Relaxed surfaces of Ta2Nb3 (I4/mmm)

Miller indices refer to the conventional cell with roughly a = 3.3 Å, c = 16.5 Å. A slab's termination, or an adsorbate's site, needn't be the most stable one. Unless it was free, the lattice is the bulk crystal's, which may come from another functional.

A (105) slab (18 Nb and 12 Ta atoms), relaxed in r2SCAN:
30
Lattice="3.3032 0 0 -1.6516 11.6787 0 0 0 26.5926" pbc="T T F"
Nb 1.652 2.336 7.516
Nb 0 9.342 7.53
Ta 0 4.659 7.606
Nb 1.652 7.035 7.554
Ta 1.652 11.676 7.602
Nb 1.652 0 9.805
Ta 0 2.333 9.777
Nb 1.652 4.678 9.809
Nb 0 7.009 9.776
Ta 1.652 9.35 9.794
Ta 0 0.002 12.132
Nb 1.652 2.341 12.143
Nb 0 4.663 12.114
Ta 1.652 7.015 12.129
Nb 0 9.344 12.132
Nb 1.652 0.01 14.479
Nb 0 2.331 14.45
Ta 1.652 4.67 14.461
Nb 0 7.007 14.461
Ta 1.652 9.336 14.464
Ta 1.652 2.34 16.816
Nb 0 4.673 16.788
Ta 1.652 7.001 16.798
Nb 0 9.342 16.817
Nb 1.652 11.674 16.784
Ta 1.652 0.014 18.987
Ta 1.652 4.675 18.991
Nb 1.652 9.317 19.039
Nb 0 2.337 19.076
Nb 0 7.01 19.063

A (110) slab (18 Nb and 12 Ta atoms), relaxed in r2SCAN:
30
Lattice="4.6714 0 0 -2.3357 8.2583 0 0 0 26.5785" pbc="T T F"
Nb 0 0 7.499
Nb 0 3.325 7.522
Nb 2.336 4.933 7.522
Ta 2.336 1.639 7.61
Ta 0 6.619 7.61
Nb 2.336 0 9.804
Ta 0 1.645 9.771
Nb 2.336 3.319 9.785
Nb 0 4.939 9.785
Ta 2.336 6.613 9.771
Nb 0 0 12.128
Ta 2.336 1.652 12.122
Nb 0 3.312 12.121
Nb 2.336 4.946 12.121
Ta 0 6.606 12.122
Nb 2.336 0 14.45
Ta 0 1.652 14.457
Nb 2.336 3.312 14.457
Nb 0 4.946 14.457
Ta 2.336 6.606 14.457
Nb 0 0 16.774
Ta 2.336 1.645 16.808
Nb 0 3.319 16.793
Nb 2.336 4.939 16.793
Ta 0 6.613 16.808
Ta 0 1.639 18.969
Ta 2.336 6.619 18.969
Nb 2.336 0 19.08
Nb 2.336 3.325 19.056
Nb 0 4.933 19.056

A (001) slab (6 Nb and 4 Ta atoms), relaxed in r2SCAN:
10
Lattice="3.3032 0 0 0 3.3032 0 0 0 29.7845" pbc="T T F"
Nb 0 0 7.603
Ta 1.652 1.652 9.079
Nb 0 0 10.716
Ta 1.652 1.652 12.419
Nb 0 0 14.067
Nb 1.652 1.652 15.718
Ta 0 0 17.366
Nb 1.652 1.652 19.069
Ta 0 0 20.706
Nb 1.652 1.652 22.182

A (103) slab (15 Nb and 10 Ta atoms), relaxed in r2SCAN:
25
Lattice="3.3032 0 0 -1.6516 9.6306 0 0 0 28.4858" pbc="T T F"
Nb 0.001 2.765 7.726
Ta 1.654 0.575 8.167
Nb 1.655 7.963 8.586
Ta 0.002 5.776 9.163
Nb 1.654 3.423 9.69
Nb 0.002 1.155 10.327
Ta 0.002 8.476 10.838
Nb 1.654 6.253 11.39
Ta 0.001 4.002 11.975
Nb 1.653 1.702 12.564
Nb 1.653 9.074 13.11
Ta 0.001 6.792 13.667
Nb 1.652 4.532 14.243
Ta -0.001 2.273 14.819
Nb -0.002 9.622 15.376
Nb 1.65 7.363 15.921
Ta -0.001 5.063 16.51
Nb 1.65 2.811 17.096
Ta -0.002 0.588 17.648
Nb -0.002 7.91 18.159
Nb 1.649 5.642 18.796
Ta -0.002 3.288 19.323
Nb 1.648 1.102 19.9
Ta 1.649 8.49 20.318
Nb -0.001 6.3 20.76

A (107) slab (18 Nb and 12 Ta atoms), relaxed in r2SCAN:
30
Lattice="3.3032 0 0 -1.6516 14.2077 0 0 0 26.0519" pbc="T T F"
Nb 0.001 7.79 7.712
Ta 1.652 9.983 8.016
Nb 0 12.276 8.324
Ta 0.001 0.311 8.756
Nb 1.651 2.645 9.007
Nb 0 4.874 9.321
Ta 1.651 7.263 9.769
Nb 0 9.574 10.203
Ta 1.652 11.896 10.568
Nb 1.652 0 10.95
Nb 0 2.327 11.254
Ta 1.651 4.595 11.633
Nb 0 6.864 12.078
Ta 1.652 9.164 12.493
Nb 0 11.503 12.864
Nb 1.652 13.841 13.188
Ta 1.651 1.973 13.559
Nb 0 4.273 13.974
Ta 1.652 6.542 14.419
Nb 0 8.81 14.798
Nb 1.651 11.137 15.102
Ta 0 13.449 15.484
Nb 0 1.563 15.849
Ta 1.652 3.874 16.283
Nb 0 6.263 16.731
Nb 1.652 8.492 17.045
Ta -0.001 10.826 17.296
Nb 1.651 13.069 17.728
Ta 1.651 1.154 18.036
Nb -0.001 3.346 18.34

A (112) slab (18 Nb and 12 Ta atoms), relaxed in r2SCAN:
30
Lattice="4.6714 0 0 0 8.5822 0 0 0 27.9411" pbc="T T F"
Nb 0 4.256 7.741
Ta 2.336 5.802 8.101
Nb 0 7.278 8.379
Ta 2.336 0.311 8.961
Nb 0 1.859 9.24
Nb 2.336 3.449 9.596
Ta 0 5.099 10.226
Nb 2.336 6.663 10.657
Ta 0 8.267 11.032
Nb 2.336 1.296 11.526
Nb 0 2.839 11.921
Ta 2.336 4.418 12.376
Nb 0 6.026 12.865
Ta 2.336 7.632 13.294
Nb 0 0.649 13.732
Nb 2.336 2.212 14.209
Ta 0 3.812 14.647
Nb 2.336 5.418 15.077
Ta 0 7.025 15.565
Nb 2.336 0.022 16.02
Nb 0 1.565 16.415
Ta 2.336 3.177 16.909
Nb 0 4.781 17.284
Ta 2.336 6.344 17.715
Nb 0 7.995 18.345
Nb 2.336 1.002 18.701
Ta 0 2.55 18.98
Nb 2.336 4.166 19.562
Ta 0 5.642 19.84
Nb 2.336 7.187 20.2
